Relaxed structures: Mo6MnFeAl4C4

A uniaxial stress strained Mo6MnFeAl4C4 along [010]. Positive strain is tensile. Indices refer to the conventional cell of the ordered crystal (Cm). On the hexagonal axes of the simpler crystal in which Fe and Mn aren't told apart, [010] is of the type <11-20>. The atoms and the rest of the lattice relaxed, so that the only stress is the imposed one.

Mo6MnFeAl4C4 (Cm), spin-polarized, relaxed in PBEsol:
{"group": "Cm", "cell": {"a": 26.548, "b": 2.971, "c": 5.141, "beta": 101.14}, "sites": [["Al", "2a", 0.0819, 0.5, 0.9161], ["Al", "2a", 0.082, 0, 0.415], ["Al", "2a", 0.3408, 0, 0.3483], ["Al", "2a", 0.3412, 0.5, 0.8337], ["C", "2a", 0.2114, 0.5, 0.3775], ["C", "2a", 0.2116, 0, 0.8788], ["C", "2a", 0.451, 0, 0.1178], ["C", "2a", 0.4514, 0.5, 0.6191], ["Fe", "2a", 0.4198, 0, 0.7492], ["Mn", "2a", 0.4169, 0.5, 0.2518], ["Mo", "2a", 0.1651, 0, 0.165], ["Mo", "2a", 0.1652, 0.5, 0.666], ["Mo", "2a", 0.2575, 0, 0.5902], ["Mo", "2a", 0.2581, 0.5, 0.0913], ["Mo", "2a", 0.4989, 0.5, 0.9997], ["Mo", "2a", 0.4995, 0, 0.4993]]}

Mo6MnFeAl4C4 (Cm), +0.8% uniaxial strain along [010], spin-polarized, relaxed in PBEsol:
{"group": "Cm", "cell": {"a": 26.478, "b": 2.995, "c": 5.135, "beta": 101.17}, "sites": [["Al", "2a", 0.082, 0.5, 0.9178], ["Al", "2a", 0.082, 0, 0.4165], ["Al", "2a", 0.3408, 0, 0.3473], ["Al", "2a", 0.3412, 0.5, 0.8321], ["C", "2a", 0.2114, 0.5, 0.3776], ["C", "2a", 0.2116, 0, 0.879], ["C", "2a", 0.4509, 0, 0.1177], ["C", "2a", 0.4514, 0.5, 0.6193], ["Fe", "2a", 0.4199, 0, 0.7485], ["Mn", "2a", 0.4169, 0.5, 0.2513], ["Mo", "2a", 0.1652, 0, 0.1655], ["Mo", "2a", 0.1653, 0.5, 0.6666], ["Mo", "2a", 0.2574, 0, 0.5898], ["Mo", "2a", 0.258, 0.5, 0.0909], ["Mo", "2a", 0.4989, 0.5, 0.9997], ["Mo", "2a", 0.4994, 0, 0.4994]]}

Mo6MnFeAl4C4 (Cm), +0.8% uniaxial strain along [010], spin-polarized, relaxed in r2SCAN (doubtful):
{"group": "Cm", "cell": {"a": 26.747, "b": 3.001, "c": 5.16, "beta": 101.12}, "sites": [["Al", "2a", 0.0826, 0.5, 0.9169], ["Al", "2a", 0.0826, 0, 0.4174], ["Al", "2a", 0.3392, 0, 0.3493], ["Al", "2a", 0.3396, 0.5, 0.8294], ["C", "2a", 0.2111, 0.5, 0.3763], ["C", "2a", 0.2114, 0, 0.8791], ["C", "2a", 0.4531, 0.5, 0.6204], ["C", "2a", 0.4531, 0, 0.12], ["Fe", "2a", 0.4188, 0, 0.7507], ["Mn", "2a", 0.4154, 0.5, 0.248], ["Mo", "2a", 0.0001, 0.5, 0.5006], ["Mo", "2a", 0.165, 0, 0.165], ["Mo", "2a", 0.1651, 0.5, 0.6663], ["Mo", "2a", 0.2568, 0, 0.5886], ["Mo", "2a", 0.2582, 0.5, 0.0905], ["Mo", "2a", 0.4999, 0.5, 0.0003]]}

Mo6MnFeAl4C4 (Cm), +1.6% uniaxial strain along [010], spin-polarized, relaxed in PBEsol:
{"group": "Cm", "cell": {"a": 26.391, "b": 3.018, "c": 5.13, "beta": 101.2}, "sites": [["Al", "2a", 0.082, 0.5, 0.2445], ["Al", "2a", 0.082, 0, 0.7461], ["Al", "2a", 0.3408, 0, 0.3354], ["Al", "2a", 0.3412, 0.5, 0.8518], ["C", "2a", 0.2114, 0.5, 0.0451], ["C", "2a", 0.2116, 0, 0.5441], ["C", "2a", 0.4509, 0, 0.7843], ["C", "2a", 0.4513, 0.5, 0.2833], ["Fe", "2a", 0.42, 0, 0.0921], ["Mn", "2a", 0.417, 0.5, 0.5831], ["Mo", "2a", 0.1654, 0, 0.1647], ["Mo", "2a", 0.1654, 0.5, 0.6636], ["Mo", "2a", 0.2572, 0, 0.9249], ["Mo", "2a", 0.258, 0.5, 0.4254], ["Mo", "2a", 0.4988, 0.5, 0.998], ["Mo", "2a", 0.4993, 0, 0.4993]]}

Mo6MnFeAl4C4 (Cm), +1.6% uniaxial strain along [010], spin-polarized, relaxed in r2SCAN:
{"group": "Cm", "cell": {"a": 26.669, "b": 3.025, "c": 5.156, "beta": 101.14}, "sites": [["Al", "2a", 0.0826, 0, 0.419], ["Al", "2a", 0.0826, 0.5, 0.9185], ["Al", "2a", 0.3392, 0, 0.3481], ["Al", "2a", 0.3396, 0.5, 0.8279], ["C", "2a", 0.2111, 0.5, 0.3763], ["C", "2a", 0.2114, 0, 0.8791], ["C", "2a", 0.453, 0.5, 0.6206], ["C", "2a", 0.4532, 0, 0.1198], ["Fe", "2a", 0.419, 0, 0.7504], ["Mn", "2a", 0.4155, 0.5, 0.2478], ["Mo", "2a", 0, 0.5, 0.5006], ["Mo", "2a", 0.1651, 0, 0.1654], ["Mo", "2a", 0.1652, 0.5, 0.6667], ["Mo", "2a", 0.2567, 0, 0.5884], ["Mo", "2a", 0.2581, 0.5, 0.0902], ["Mo", "2a", 0.4999, 0.5, 0.0001]]}

Mo6MnFeAl4C4 (Cm), +2.4% uniaxial strain along [010], spin-polarized, relaxed in PBEsol:
{"group": "Cm", "cell": {"a": 26.312, "b": 3.042, "c": 5.124, "beta": 101.21}, "sites": [["Al", "2a", 0.082, 0.5, 0.2429], ["Al", "2a", 0.082, 0, 0.7445], ["Al", "2a", 0.3408, 0, 0.3365], ["Al", "2a", 0.3412, 0.5, 0.8534], ["C", "2a", 0.2114, 0.5, 0.045], ["C", "2a", 0.2116, 0, 0.544], ["C", "2a", 0.4509, 0, 0.7844], ["C", "2a", 0.4513, 0.5, 0.2831], ["Fe", "2a", 0.4201, 0, 0.0928], ["Mn", "2a", 0.417, 0.5, 0.5837], ["Mo", "2a", 0.1654, 0.5, 0.6633], ["Mo", "2a", 0.1655, 0, 0.1644], ["Mo", "2a", 0.2571, 0, 0.925], ["Mo", "2a", 0.2579, 0.5, 0.4255], ["Mo", "2a", 0.4988, 0.5, 0.9979], ["Mo", "2a", 0.4993, 0, 0.4992]]}

Mo6MnFeAl4C4 (Cm), +2.4% uniaxial strain along [010], spin-polarized, relaxed in r2SCAN:
{"group": "Cm", "cell": {"a": 26.592, "b": 3.049, "c": 5.151, "beta": 101.17}, "sites": [["Al", "2a", 0.0826, 0, 0.7447], ["Al", "2a", 0.0827, 0.5, 0.2453], ["Al", "2a", 0.3391, 0, 0.3314], ["Al", "2a", 0.3396, 0.5, 0.8528], ["C", "2a", 0.2111, 0.5, 0.0458], ["C", "2a", 0.2114, 0, 0.5437], ["C", "2a", 0.4529, 0.5, 0.285], ["C", "2a", 0.4532, 0, 0.7868], ["Fe", "2a", 0.4192, 0, 0.0882], ["Mn", "2a", 0.4155, 0.5, 0.5834], ["Mo", "2a", 0.1652, 0, 0.1648], ["Mo", "2a", 0.1653, 0.5, 0.6634], ["Mo", "2a", 0.2566, 0, 0.9251], ["Mo", "2a", 0.258, 0.5, 0.4261], ["Mo", "2a", 0.4999, 0.5, 0.9998], ["Mo", "2a", 0.5, 0, 0.4994]]}

Mo6MnFeAl4C4 (Cm), +2.4% uniaxial strain along [010], other dimensions held, spin-polarized, relaxed in PBEsol:
{"group": "Cm", "cell": {"a": 26.546, "b": 3.042, "c": 5.142, "beta": 101.14}, "sites": [["Al", "2a", 0.082, 0.5, 0.9202], ["Al", "2a", 0.082, 0, 0.4187], ["Al", "2a", 0.3406, 0, 0.3453], ["Al", "2a", 0.3409, 0.5, 0.8301], ["C", "2a", 0.2114, 0.5, 0.3778], ["C", "2a", 0.2115, 0, 0.879], ["C", "2a", 0.4511, 0, 0.1176], ["C", "2a", 0.4515, 0.5, 0.6196], ["Fe", "2a", 0.4203, 0, 0.7481], ["Mn", "2a", 0.4173, 0.5, 0.2508], ["Mo", "2a", 0.1657, 0.5, 0.6676], ["Mo", "2a", 0.1657, 0, 0.1666], ["Mo", "2a", 0.2569, 0, 0.5891], ["Mo", "2a", 0.2575, 0.5, 0.09], ["Mo", "2a", 0.4986, 0.5, 0.9993], ["Mo", "2a", 0.4991, 0, 0.4991]]}

Mo6MnFeAl4C4 (Cm), +2.4% uniaxial strain along [010], other dimensions held, spin-polarized, relaxed in r2SCAN:
{"group": "Cm", "cell": {"a": 26.825, "b": 3.049, "c": 5.165, "beta": 101.09}, "sites": [["Al", "2a", 0.0827, 0, 0.42], ["Al", "2a", 0.0828, 0.5, 0.9194], ["Al", "2a", 0.3388, 0, 0.3469], ["Al", "2a", 0.3392, 0.5, 0.8271], ["C", "2a", 0.2111, 0.5, 0.3764], ["C", "2a", 0.2114, 0, 0.879], ["C", "2a", 0.4532, 0.5, 0.6212], ["C", "2a", 0.4535, 0, 0.1197], ["Fe", "2a", 0.4193, 0, 0.7505], ["Mn", "2a", 0.4157, 0.5, 0.2479], ["Mo", "2a", 0.1655, 0, 0.1659], ["Mo", "2a", 0.1655, 0.5, 0.6671], ["Mo", "2a", 0.2563, 0, 0.5879], ["Mo", "2a", 0.2576, 0.5, 0.0897], ["Mo", "2a", 0.4997, 0.5, 0.9999], ["Mo", "2a", 0.4999, 0, 0.5002]]}
